Relaxed structures from a DFT study of the aqueous oxidation of the Si-H bond of SiH2(SiH3)-H (a cluster model of silicon) by peracetic acid; 3 further explicit waters

They can include metastable forms and fragments. Learned potentials proposed many of the starting structures.

The reactants' complex (2 C, 16 H, 6 O and 2 Si atoms, singlet), relaxed in B3LYP-D4 in a continuum of water:
26
pbc="F F F"
Si 0.289 -1.775 -1.318
Si 2.264 -1.798 -0.049
H 2.871 -0.445 0.029
O -1.621 2.02 0.984
O -1.874 0.762 1.615
C -0.748 0.132 2.013
C -1.078 -1.145 2.723
O 0.37 0.563 1.815
O 1.445 2.201 -0.192
O -2.262 1.525 -1.498
O 0.172 1.958 -2.591
H -0.199 -3.168 -1.507
H 0.549 -1.185 -2.658
H -0.784 -0.99 -0.658
H 2.003 -2.293 1.327
H 3.246 -2.711 -0.694
H 0.69 2.012 -1.747
H -0.572 -1.97 2.198
H -0.668 -1.089 3.743
H -2.158 -1.33 2.763
H 2.334 1.816 -0.205
H 0.968 1.69 0.499
H -1.886 1.817 0.023
H -2.486 0.586 -1.586
H -1.394 1.631 -1.971
H 0.527 1.186 -3.058

The products' complex (2 C, 16 H, 6 O and 2 Si atoms, singlet), relaxed in B3LYP-D4 in a continuum of water:
26
pbc="F F F"
Si 1.757 -1.901 -1.089
Si 1.953 0.083 -2.34
H 1.259 1.513 -0.665
O 1.149 1.361 -1.644
O -0.4 -0.505 1.62
C -1.337 -1.168 1.173
C -1.727 -2.506 1.733
O -2.075 -0.784 0.154
O -1.58 1.441 -1.044
O -1.066 3.438 0.82
O 1.069 1.687 0.998
H 2.307 -1.722 0.28
H 2.531 -2.977 -1.767
H 0.342 -2.339 -0.981
H 3.396 0.408 -2.514
H 1.353 -0.087 -3.687
H -0.67 1.392 -1.413
H -1.463 -3.281 0.995
H -1.196 -2.701 2.672
H -2.815 -2.552 1.886
H -1.802 0.118 -0.254
H -1.528 2.183 -0.395
H -1.604 3.397 1.625
H -0.243 2.944 1.037
H 0.538 0.885 1.231
H 1.852 1.67 1.569

An intermediate (2 C, 16 H, 6 O and 2 Si atoms, singlet), relaxed in B3LYP-D4 in a continuum of water:
26
pbc="F F F"
Si -0.883 -1.479 -2.413
Si -0.047 -2.735 -0.609
H -0.875 -3.773 0.086
O -1.002 -1.648 0.748
O -0.534 -0.28 0.706
C -1.481 0.645 0.763
C -2.906 0.24 0.928
O -1.101 1.819 0.685
O 2.672 2.774 2.365
O 2.456 0.179 -0.844
O 1.394 2.283 0.181
H -1.681 -0.263 -2.091
H 0.246 -1.033 -3.283
H -1.749 -2.339 -3.274
H 0.652 -3.735 -1.571
H 1.238 -2.235 -0.015
H 0.414 2.09 0.393
H -3.208 -0.398 0.084
H -3.018 -0.359 1.843
H -3.534 1.137 0.975
H 2.385 3.606 2.778
H 2.523 2.094 3.042
H 2.039 -0.632 -0.496
H 2.32 0.134 -1.805
H 1.8 1.437 -0.236
H 1.881 2.47 1.06
